Relaxed surfaces of Pd5TlS (P4/mmm)

Miller indices refer to the conventional cell with roughly a = 4.0 Å, c = 6.9 Å. A slab's termination, or an adsorbate's site, needn't be the most stable one. Unless it was free, the lattice is the bulk crystal's, which may come from another functional.

A (001) slab (20 Pd, 4 S and 4 Tl atoms), relaxed in RPBE:
28
Lattice="5.7691 0 0 0 5.7691 0 0 0 28.7187" pbc="T T F"
S 0 0 7.56
Pd 1.467 1.467 8.67
Pd 4.302 1.467 8.67
Pd 1.467 4.302 8.67
Pd 4.302 4.302 8.67
Tl 2.885 0 10.726
Tl 0 2.885 10.726
Pd 2.885 2.885 10.773
Pd 0 0 10.877
Pd 1.438 1.438 12.925
Pd 4.331 1.438 12.925
Pd 1.438 4.331 12.925
Pd 4.331 4.331 12.925
S 2.885 2.885 14.305
S 0 0 14.414
Pd 1.447 1.447 15.794
Pd 4.322 1.447 15.794
Pd 1.447 4.322 15.794
Pd 4.322 4.322 15.794
Pd 2.885 2.885 17.842
Pd 0 0 17.946
Tl 2.885 0 17.992
Tl 0 2.885 17.992
Pd 1.418 1.418 20.049
Pd 4.351 1.418 20.049
Pd 1.418 4.351 20.049
Pd 4.351 4.351 20.049
S 2.885 2.885 21.158

A (001) slab with O added as an adsorbate (1 O, 20 Pd, 4 S and 4 Tl atoms), relaxed in RPBE with the first 23 atoms held:
29
Lattice="5.7691 0 0 0 5.7691 0 0 0 28.7187" pbc="T T F"
S 0 0 6.31
Pd 1.467 1.467 7.42
Pd 4.302 1.467 7.42
Pd 1.467 4.302 7.42
Pd 4.302 4.302 7.42
Tl 2.885 0 9.476
Tl 0 2.885 9.476
Pd 2.885 2.885 9.523
Pd 0 0 9.627
Pd 1.438 1.438 11.675
Pd 4.331 1.438 11.675
Pd 1.438 4.331 11.675
Pd 4.331 4.331 11.675
S 2.885 2.885 13.055
S 0 0 13.164
Pd 1.447 1.447 14.544
Pd 4.322 1.447 14.544
Pd 1.447 4.322 14.544
Pd 4.322 4.322 14.544
Pd 2.885 2.885 16.592
Pd 0 0 16.696
Tl 2.885 0 16.742
Tl 0 2.885 16.742
Pd 1.422 1.422 18.812
Pd 4.347 1.422 18.812
Pd 1.422 4.347 18.812
Pd 4.347 4.347 18.812
S 2.885 2.885 19.892
O 2.885 2.885 21.391

A (001) slab with O added as an adsorbate (1 O, 20 Pd, 4 S and 4 Tl atoms), relaxed in RPBE with the first 23 atoms held:
29
Lattice="5.7691 0 0 0 5.7691 0 0 0 28.7187" pbc="T T F"
S 0 0 6.31
Pd 1.467 1.467 7.42
Pd 4.302 1.467 7.42
Pd 1.467 4.302 7.42
Pd 4.302 4.302 7.42
Tl 2.885 0 9.476
Tl 0 2.885 9.476
Pd 2.885 2.885 9.523
Pd 0 0 9.627
Pd 1.438 1.438 11.675
Pd 4.331 1.438 11.675
Pd 1.438 4.331 11.675
Pd 4.331 4.331 11.675
S 2.885 2.885 13.055
S 0 0 13.164
Pd 1.447 1.447 14.544
Pd 4.322 1.447 14.544
Pd 1.447 4.322 14.544
Pd 4.322 4.322 14.544
Pd 2.885 2.885 16.592
Pd 0 0 16.696
Tl 2.885 0 16.742
Tl 0 2.885 16.742
Pd 1.386 1.39 18.78
Pd 4.332 1.391 18.815
Pd 1.386 4.379 18.78
Pd 4.332 4.378 18.815
O 1.991 2.885 20.312
S 3.612 2.885 20.354

A (001) slab with OH added as an adsorbate (1 H, 1 O, 20 Pd, 4 S and 4 Tl atoms), relaxed in RPBE with the first 23 atoms held:
30
Lattice="5.7691 0 0 0 5.7691 0 0 0 28.7187" pbc="T T F"
S 0 0 6.31
Pd 1.467 1.467 7.42
Pd 4.302 1.467 7.42
Pd 1.467 4.302 7.42
Pd 4.302 4.302 7.42
Tl 2.885 0 9.476
Tl 0 2.885 9.476
Pd 2.885 2.885 9.523
Pd 0 0 9.627
Pd 1.438 1.438 11.675
Pd 4.331 1.438 11.675
Pd 1.438 4.331 11.675
Pd 4.331 4.331 11.675
S 2.885 2.885 13.055
S 0 0 13.164
Pd 1.447 1.447 14.544
Pd 4.322 1.447 14.544
Pd 1.447 4.322 14.544
Pd 4.322 4.322 14.544
Pd 2.885 2.885 16.592
Pd 0 0 16.696
Tl 2.885 0 16.742
Tl 0 2.885 16.742
Pd 1.457 1.439 18.849
Pd 4.312 1.439 18.849
Pd 1.434 4.355 18.754
Pd 4.335 4.355 18.753
S 2.885 2.972 19.958
O 0 1.205 20.424
H 0.001 0.261 20.671

A (001) slab with OH added as an adsorbate (1 H, 1 O, 20 Pd, 4 S and 4 Tl atoms), relaxed in RPBE with the first 23 atoms held:
30
Lattice="5.7691 0 0 0 5.7691 0 0 0 28.7187" pbc="T T F"
S 0 0 6.31
Pd 1.467 1.467 7.42
Pd 4.302 1.467 7.42
Pd 1.467 4.302 7.42
Pd 4.302 4.302 7.42
Tl 2.885 0 9.476
Tl 0 2.885 9.476
Pd 2.885 2.885 9.523
Pd 0 0 9.627
Pd 1.438 1.438 11.675
Pd 4.331 1.438 11.675
Pd 1.438 4.331 11.675
Pd 4.331 4.331 11.675
S 2.885 2.885 13.055
S 0 0 13.164
Pd 1.447 1.447 14.544
Pd 4.322 1.447 14.544
Pd 1.447 4.322 14.544
Pd 4.322 4.322 14.544
Pd 2.885 2.885 16.592
Pd 0 0 16.696
Tl 2.885 0 16.742
Tl 0 2.885 16.742
Pd 4.319 1.448 18.801
Pd 1.447 1.452 18.801
Pd 1.45 4.323 18.802
Pd 4.321 4.32 18.801
O 5.764 0.005 20.036
S 2.884 2.885 20.015
H 5.758 0.008 21.008

A (001) slab with OH added as an adsorbate (1 H, 1 O, 20 Pd, 4 S and 4 Tl atoms), relaxed in RPBE with the first 23 atoms held:
30
Lattice="5.7691 0 0 0 5.7691 0 0 0 28.7187" pbc="T T F"
S 0 0 6.31
Pd 1.467 1.467 7.42
Pd 4.302 1.467 7.42
Pd 1.467 4.302 7.42
Pd 4.302 4.302 7.42
Tl 2.885 0 9.476
Tl 0 2.885 9.476
Pd 2.885 2.885 9.523
Pd 0 0 9.627
Pd 1.438 1.438 11.675
Pd 4.331 1.438 11.675
Pd 1.438 4.331 11.675
Pd 4.331 4.331 11.675
S 2.885 2.885 13.055
S 0 0 13.164
Pd 1.447 1.447 14.544
Pd 4.322 1.447 14.544
Pd 1.447 4.322 14.544
Pd 4.322 4.322 14.544
Pd 2.885 2.885 16.592
Pd 0 0 16.696
Tl 2.885 0 16.742
Tl 0 2.885 16.742
Pd 1.399 1.399 18.812
Pd 4.364 1.404 18.815
Pd 1.404 4.364 18.815
Pd 4.369 4.369 18.823
S 2.882 2.882 19.832
O 2.92 2.92 21.552
H 2.26 2.26 21.843
